Relaxed structures from a DFT study of interstitial F in amorphous In-Ga oxide (In:Ga = 1:5)

They can include metastable forms and reference structures, such as a clean host or a free molecule. Learned potentials proposed many of the starting structures, and made any amorphous part.

A periodic cell (FGa60In12O108, charge -1), relaxed in r2SCAN:
181
Lattice="13.0567 0 0 0 13.0567 0 0 0 13.0567" pbc="T T T"
Ga 11.374 1.109 0.118
O 5.165 10.629 0.081
O 12.461 10.247 0.241
O 12.588 2.484 0.32
Ga 9.59 5.294 0.37
In 1.015 11.552 0.42
O 6.055 5.564 0.544
In 7.148 10.381 0.624
O 1.754 0.472 0.654
Ga 6.309 1.319 0.814
Ga 12.189 4.199 0.821
O 4.583 0.436 0.923
O 12.817 7.409 0.913
O 9.822 8.655 0.94
Ga 2.313 4.018 1.191
O 3.373 5.471 1.203
Ga 2.972 8.758 1.523
O 10.779 0.304 1.64
O 0.657 4.83 1.564
Ga 9.598 11.877 1.59
Ga 3.037 1.029 1.809
O 10.665 4.451 1.818
O 8.651 6.167 1.835
O 4.547 7.872 1.812
O 2.243 10.376 1.787
In 11.62 9.186 1.897
Ga 6.803 5.505 2.206
O 7.854 11.957 2.185
O 3.011 2.763 2.344
Ga 8.793 7.951 2.336
O 7.286 9.033 2.252
Ga 0.499 6.598 2.376
O 6.704 1.517 2.57
O 2.062 7.536 2.593
O 0.296 11.833 2.649
O 10.719 10.962 2.679
O 7.696 3.997 2.859
Ga 3.428 6.313 2.853
Ga 5.77 8.323 3.114
Ga 11.764 12.585 3.159
O 5.206 4.558 3.332
Ga 1.154 10.342 3.318
O 13.021 8.899 3.42
O 2.686 0.337 3.529
In 9.573 4.506 3.538
Ga 7.128 12.971 3.495
O 6.659 6.747 3.592
O 10.112 8.097 3.591
O 12.682 1.304 3.703
Ga 6.353 3.034 3.725
O 2.359 4.949 3.683
O 5.477 12.209 3.788
O 12.997 6.207 4.086
Ga 3.503 3.541 4.176
O 4.918 9.389 4.307
O 4.12 6.999 4.404
Ga 4.291 0.403 4.465
Ga 1.281 1.16 4.482
O 4.795 2.139 4.453
O 9.797 2.652 4.593
O 2.243 10.221 4.726
O 10.772 12.976 4.691
Ga 0.903 4.63 4.854
Ga 5.411 5.76 4.903
Ga 11.457 1.924 4.969
O 7.711 0.642 5.09
O 1.893 2.815 5.06
O 12.233 3.823 5.068
Ga 12.998 7.806 5.12
Ga 10.072 8.768 5.275
Ga 5.168 10.928 5.268
O 9.625 5.379 5.441
Ga 3.353 8.576 5.376
O 6.958 3.348 5.518
O 9.26 10.375 5.651
Ga 8.439 2.251 5.764
O 4.358 4.422 5.76
O 11.831 9.162 5.763
O 1 0.028 5.944
O 1.626 7.797 5.881
O 4.24 12.584 6.04
O 6.811 11.041 6.064
Ga 10.083 11.993 6.051
Ga 11.319 4.968 6.249
O 6.507 6.322 6.3
In 2.279 11.464 6.444
O 8.842 7.961 6.499
O 3.922 10.071 6.518
O 1.666 4.98 6.593
Ga 8.34 6.128 6.599
O 12.035 6.642 6.575
Ga 5.3 3.141 6.733
O 11.484 1.429 6.783
Ga 7.892 9.68 6.909
O 3.866 7.473 6.966
In 6.93 12.899 6.953
O 3.676 2.275 7.245
Ga 2.227 3.372 7.328
Ga 2.198 6.667 7.292
Ga 0.026 0.679 7.395
Ga 12.178 10.036 7.381
O 8.954 12.767 7.354
O 11.186 11.566 7.519
O 6.247 1.68 7.628
O 8.931 2.456 7.57
Ga 5.592 7.344 7.556
O 6.296 9.023 7.641
O 0.891 10.31 7.605
O 0.798 2.326 7.797
O 11.343 4.219 7.878
O 8.318 5.081 8.121
Ga 10.753 2.549 8.173
O 5.809 4.069 8.338
Ga 12.13 6.996 8.418
In 4.592 10.198 8.434
O 3.011 12.084 8.425
In 4.233 0.706 8.498
Ga 7.486 3.22 8.547
O 11.447 8.753 8.538
O 8.865 10.175 8.504
O 5.703 12.116 8.528
O 0.879 6.702 8.687
Ga 9.546 11.874 8.853
O 0.317 12.823 8.922
F 3.266 6.087 8.993
O 2.266 3.847 9.316
O 5.825 6.921 9.313
Ga 9.799 8.858 9.411
In 1.536 11.04 9.508
O 11.759 1.814 9.6
Ga 0.415 2.695 9.576
Ga 5.376 5.186 9.745
O 10.911 6.4 9.679
O 3.052 9.608 9.733
O 8.298 7.852 9.812
Ga 1.583 5.517 9.965
In 8.749 5.825 10.019
O 4.496 1.98 10.197
Ga 6.361 11.682 10.218
O 8.03 12.298 10.155
O 7.569 2.294 10.255
O 9.863 3.896 10.285
O 0.026 4.369 10.319
O 5.769 9.955 10.268
Ga 12.201 12.891 10.334
O 10.449 12.351 10.372
Ga 11.402 4.9 10.648
Ga 6.586 8.25 10.64
O 1.567 1.756 10.704
O 12.946 11.079 10.719
O 6.954 4.947 10.768
Ga 3.142 3.088 10.868
O 4.295 4.641 11.146
O 0.001 8.175 11.116
O 10.361 9.289 11.138
Ga 6.054 1.527 11.167
O 5.234 12.783 11.18
Ga 8.985 2.78 11.429
Ga 12.148 9.662 11.545
In 3.877 9.507 11.628
O 1.911 6.036 11.702
O 5.08 7.799 11.684
Ga 8.932 12.762 11.7
O 12.669 0.257 12.139
O 9.878 1.317 12.116
O 9.149 6.496 12.068
O 2.726 11.383 12.105
O 7.561 8.994 12.152
Ga 9.255 8.314 12.275
Ga 0.908 7.428 12.447
O 7.304 0.61 12.49
Ga 1.04 1.666 12.464
Ga 6.677 4.32 12.464
O 11.292 4.992 12.494
In 4.035 6.282 12.519
O 5.796 2.687 12.694
O 2.357 3.075 12.668
Ga 4.289 12.188 12.686
O 2.576 8.293 12.844
O 8.469 3.835 12.876
O 9.018 11.408 12.962

A periodic cell (FGa60In12O108, charge -1), relaxed in HSE06:
181
Lattice="13.0567 0 0 0 13.0567 0 0 0 13.0567" pbc="T T T"
Ga 11.367 1.106 0.108
O 5.203 10.638 0.068
O 12.507 10.258 0.233
O 12.576 2.48 0.331
Ga 9.591 5.296 0.382
In 1.063 11.539 0.474
O 1.74 0.478 0.648
O 6.054 5.559 0.553
In 7.163 10.365 0.627
Ga 6.311 1.331 0.809
Ga 12.181 4.186 0.848
O 4.586 0.452 0.917
O 12.836 7.419 0.924
O 9.846 8.648 0.943
Ga 2.317 4.035 1.18
O 3.367 5.494 1.188
Ga 2.974 8.746 1.529
O 10.786 0.294 1.629
O 0.655 4.829 1.563
Ga 9.599 11.879 1.58
Ga 3.033 1.053 1.781
O 10.66 4.459 1.84
O 8.641 6.175 1.827
O 4.55 7.88 1.83
O 2.256 10.359 1.823
In 11.644 9.194 1.877
Ga 6.804 5.513 2.213
O 7.868 11.949 2.19
O 3.02 2.779 2.318
Ga 8.805 7.952 2.333
O 7.293 9.026 2.251
Ga 0.506 6.59 2.382
O 6.719 1.52 2.561
O 2.064 7.529 2.592
O 10.732 10.956 2.646
O 0.301 11.812 2.668
O 7.691 4.006 2.871
Ga 3.433 6.314 2.854
Ga 5.775 8.329 3.122
Ga 11.764 12.571 3.154
O 5.211 4.56 3.33
Ga 1.154 10.321 3.34
O 13.011 8.894 3.422
O 2.687 0.35 3.493
In 9.563 4.476 3.546
Ga 7.135 12.972 3.485
O 6.647 6.748 3.597
O 10.098 8.094 3.602
O 12.675 1.284 3.701
Ga 6.343 3.033 3.722
O 2.371 4.949 3.678
O 5.494 12.204 3.78
O 13.014 6.198 4.09
Ga 3.504 3.534 4.169
O 4.923 9.383 4.323
Ga 4.289 0.389 4.425
O 4.786 2.125 4.419
O 4.116 6.998 4.408
Ga 1.284 1.158 4.459
O 9.797 2.637 4.602
O 2.243 10.21 4.744
O 10.778 12.948 4.693
Ga 0.918 4.609 4.854
Ga 5.404 5.76 4.903
Ga 11.461 1.914 4.96
O 1.885 2.814 5.011
O 7.72 0.615 5.089
O 12.237 3.816 5.061
Ga 12.993 7.792 5.124
Ga 10.061 8.76 5.279
Ga 5.161 10.927 5.269
O 9.614 5.364 5.435
Ga 3.354 8.573 5.391
O 6.953 3.311 5.514
O 4.378 4.401 5.748
O 9.242 10.361 5.656
Ga 8.431 2.223 5.76
O 11.82 9.14 5.769
O 1.023 0.048 5.938
O 1.619 7.8 5.892
Ga 10.072 11.976 6.049
O 4.213 12.556 5.986
O 6.792 11.03 6.09
Ga 11.315 4.958 6.229
O 6.503 6.305 6.308
In 2.284 11.47 6.436
O 8.832 7.949 6.5
O 3.918 10.067 6.534
O 1.687 4.975 6.589
Ga 8.336 6.12 6.597
O 12.024 6.627 6.569
Ga 5.305 3.126 6.737
O 11.505 1.427 6.768
Ga 7.884 9.666 6.919
O 3.864 7.462 6.964
In 6.927 12.884 6.955
O 3.666 2.295 7.259
Ga 2.188 6.67 7.293
O 8.944 12.756 7.349
Ga 0.062 0.711 7.382
Ga 2.239 3.406 7.395
Ga 12.167 10.023 7.38
O 11.154 11.535 7.52
O 6.204 1.637 7.608
O 8.921 2.446 7.564
Ga 5.585 7.332 7.56
O 6.291 9.006 7.65
O 0.875 10.338 7.591
O 0.795 2.362 7.812
O 11.309 4.212 7.853
Ga 10.756 2.538 8.141
O 8.322 5.09 8.136
O 5.831 4.044 8.346
Ga 12.11 6.98 8.408
In 4.605 10.197 8.432
O 2.986 12.135 8.397
In 4.237 0.721 8.495
O 11.434 8.736 8.531
O 8.859 10.164 8.51
O 5.683 12.108 8.531
Ga 7.526 3.258 8.557
O 0.855 6.693 8.677
Ga 9.539 11.864 8.846
O 0.299 12.849 8.91
F 3.23 6.127 8.997
O 2.274 3.877 9.332
O 5.827 6.905 9.316
Ga 9.801 8.861 9.423
In 1.527 11.074 9.47
O 11.735 1.828 9.585
Ga 0.38 2.701 9.586
O 10.912 6.39 9.686
O 3.065 9.687 9.745
Ga 5.409 5.17 9.753
O 8.304 7.851 9.833
Ga 1.569 5.538 9.97
In 8.762 5.834 10.033
O 4.482 1.975 10.206
Ga 6.351 11.685 10.216
O 8.021 12.29 10.154
O 7.57 2.309 10.252
O 9.856 3.919 10.318
O 0.016 4.38 10.313
O 5.778 9.953 10.268
Ga 12.186 12.892 10.321
O 10.434 12.363 10.358
O 1.548 1.787 10.704
Ga 11.399 4.909 10.679
Ga 6.587 8.254 10.652
O 12.939 11.085 10.674
O 6.973 4.948 10.781
Ga 3.135 3.094 10.871
O 4.301 4.649 11.137
O 0.012 8.187 11.131
O 10.379 9.285 11.144
Ga 6.055 1.539 11.163
O 5.244 12.792 11.184
Ga 8.979 2.784 11.438
Ga 12.17 9.68 11.537
In 3.878 9.52 11.632
O 1.912 6.054 11.701
O 5.066 7.808 11.678
Ga 8.92 12.767 11.691
O 12.652 0.285 12.108
O 9.867 1.318 12.117
O 9.176 6.495 12.074
O 7.572 8.975 12.168
O 2.753 11.377 12.163
Ga 9.271 8.311 12.279
O 7.303 0.63 12.483
Ga 1.023 1.668 12.459
Ga 6.689 4.326 12.477
O 11.297 4.987 12.522
In 4.035 6.28 12.501
Ga 0.918 7.444 12.457
O 5.806 2.696 12.688
O 2.35 3.078 12.665
Ga 4.32 12.191 12.694
O 2.581 8.313 12.846
O 8.473 3.836 12.887
O 9.001 11.419 12.959
